Relaxed surfaces of Ni2Ge3O8 (C2/m)

Miller indices refer to the conventional cell with roughly a = 9.8 Å, b = 5.8 Å, c = 5.0 Å, beta = 98.3°. A slab's termination, or an adsorbate's site, needn't be the most stable one. Unless it was free, the lattice is the bulk crystal's, which may come from another functional.

A (100) slab (6 Ge, 4 Ni and 16 O atoms), relaxed in r2SCAN:
26
Lattice="4.8895 0 0 0 5.7032 0 0 0 22.7013" pbc="T T F"
Ni 3.642 2.852 7.428
O 4.529 1.319 7.957
O 1.864 2.852 7.995
O 4.529 4.384 7.957
O 2.001 0 8.063
Ge 3.64 0 8.906
Ge 1.181 1.462 9.072
Ge 1.181 4.241 9.072
O 0.305 0 9.994
O 2.789 1.299 10.081
O 0.498 2.852 10.07
O 2.789 4.405 10.081
Ni 3.659 2.852 11.023
Ni 3.18 0 11.678
O 1.452 0 12.631
O 4.05 1.553 12.62
O 4.05 4.15 12.62
O 1.644 2.852 12.708
Ge 0.768 1.389 13.63
Ge 0.768 4.314 13.63
Ge 3.199 2.852 13.796
O 4.838 2.852 14.638
O 0.085 0 14.706
O 2.31 1.533 14.744
O 2.31 4.17 14.744
Ni 3.197 0 15.273

A (100) slab with CO added as an adsorbate (1 C, 6 Ge, 4 Ni and 17 O atoms), relaxed in r2SCAN with the first 14 atoms held:
28
Lattice="4.8895 0 0 0 5.7032 0 0 0 22.7013" pbc="T T F"
Ni 3.642 2.852 6.178
O 4.529 1.319 6.707
O 1.864 2.852 6.745
O 4.529 4.384 6.707
O 2.001 0 6.813
Ge 3.64 0 7.656
Ge 1.181 1.462 7.822
Ge 1.181 4.241 7.822
O 0.305 0 8.744
O 2.789 1.299 8.831
O 0.498 2.852 8.82
O 2.789 4.405 8.831
Ni 3.659 2.852 9.773
Ni 3.18 0 10.428
O 1.444 0.001 11.371
O 4.047 1.561 11.363
O 4.05 4.145 11.368
O 1.64 2.847 11.471
Ge 0.76 1.385 12.374
Ge 0.765 4.322 12.38
Ge 3.2 2.853 12.546
O 0.064 0.004 13.439
O 4.839 2.849 13.399
O 2.335 1.488 13.478
O 2.312 4.178 13.481
Ni 3.183 0.013 14.234
C 3.758 4.791 15.743
O 4.146 4.165 16.601

A (100) slab (6 Ge, 4 Ni and 16 O atoms), relaxed in HSE06+D4 with the first 14 atoms held:
26
Lattice="4.8895 0 0 0 5.7032 0 0 0 22.7013" pbc="T T F"
Ni 3.642 2.852 6.178
O 4.529 1.319 6.707
O 1.864 2.852 6.745
O 4.529 4.384 6.707
O 2.001 0 6.813
Ge 3.64 0 7.656
Ge 1.181 1.462 7.822
Ge 1.181 4.241 7.822
O 0.305 0 8.744
O 2.789 1.299 8.831
O 0.498 2.852 8.82
O 2.789 4.405 8.831
Ni 3.659 2.852 9.773
Ni 3.18 0 10.428
O 1.446 0 11.368
O 4.05 1.555 11.362
O 1.643 2.852 11.445
O 4.05 4.148 11.362
Ge 0.767 1.391 12.357
Ge 0.767 4.312 12.357
Ge 3.197 2.852 12.526
O 0.089 0 13.425
O 4.836 2.852 13.357
O 2.306 1.536 13.462
O 2.306 4.167 13.462
Ni 3.196 0 13.982

A (100) slab with CO added as an adsorbate (1 C, 6 Ge, 4 Ni and 17 O atoms), relaxed in HSE06+D4 with the first 14 atoms held:
28
Lattice="4.8895 0 0 0 5.7032 0 0 0 22.7013" pbc="T T F"
Ni 3.642 2.852 6.178
O 4.529 1.319 6.707
O 1.864 2.852 6.745
O 4.529 4.384 6.707
O 2.001 0 6.813
Ge 3.64 0 7.656
Ge 1.181 1.462 7.822
Ge 1.181 4.241 7.822
O 0.305 0 8.744
O 2.789 1.299 8.831
O 0.498 2.852 8.82
O 2.789 4.405 8.831
Ni 3.659 2.852 9.773
Ni 3.18 0 10.428
O 1.439 0.001 11.357
O 4.048 1.562 11.359
O 4.048 4.143 11.362
O 1.634 2.845 11.453
Ge 0.761 1.385 12.352
Ge 0.764 4.319 12.353
Ge 3.192 2.851 12.525
O 0.078 0.006 13.414
O 4.829 2.852 13.371
O 2.321 1.505 13.452
O 2.298 4.169 13.45
Ni 3.186 0.006 14.15
C 3.845 4.624 15.657
O 4.263 3.936 16.435
